Relaxed crystal structures

Be2TeSe (P4/nmm), relaxed in r2SCAN+rVV10:
{"group": "P4/nmm", "origin": 2, "cell": {"a": 3.769, "c": 13.931}, "sites": [["Be", "2a", 0.75, 0.25, 0], ["Be", "2b", 0.75, 0.25, 0.5], ["Te", "2c", 0.25, 0.25, 0.1121], ["Se", "2c", 0.25, 0.25, 0.4072]]}

Be2TeSe (P-4m2), relaxed in r2SCAN+rVV10:
{"group": "P-4m2", "cell": {"a": 3.827, "c": 26.829}, "sites": [["Se", "1a", 0, 0, 0], ["Se", "2f", 0.5, 0.5, 0.0917], ["Se", "2e", 0, 0, 0.1835], ["Te", "2f", 0.5, 0.5, 0.2837], ["Te", "2e", 0, 0, 0.3918], ["Te", "1c", 0.5, 0.5, 0.5], ["Be", "2g", 0, 0.5, 0.0458], ["Be", "2g", 0, 0.5, 0.8625], ["Be", "2g", 0, 0.5, 0.2293], ["Be", "2g", 0, 0.5, 0.6623], ["Be", "2g", 0, 0.5, 0.4459]]}

Be2TeSe (Pmn21), relaxed in r2SCAN+rVV10:
{"group": "Pmn2_1", "cell": {"a": 3.821, "b": 7.648, "c": 5.376}, "sites": [["Se", "2a", 0, 0.8844, 0], ["Te", "2a", 0, 0.368, 0.0013], ["Be", "2a", 0, 0.1104, 0.7335], ["Be", "2a", 0, 0.6417, 0.7705]]}

Be2TeSe (Pmm2), relaxed in r2SCAN+rVV10:
{"group": "Pmm2", "cell": {"a": 3.821, "b": 11.494, "c": 5.371}, "sites": [["Se", "1a", 0, 0, 0.01], ["Se", "2h", 0.5, 0.1547, 0.5122], ["Te", "2g", 0, 0.322, 0.015], ["Te", "1d", 0.5, 0.5, 0.5157], ["Be", "1c", 0.5, 0, 0.2515], ["Be", "2g", 0, 0.1517, 0.7477], ["Be", "2h", 0.5, 0.3173, 0.2824], ["Be", "1b", 0, 0.5, 0.7795]]}
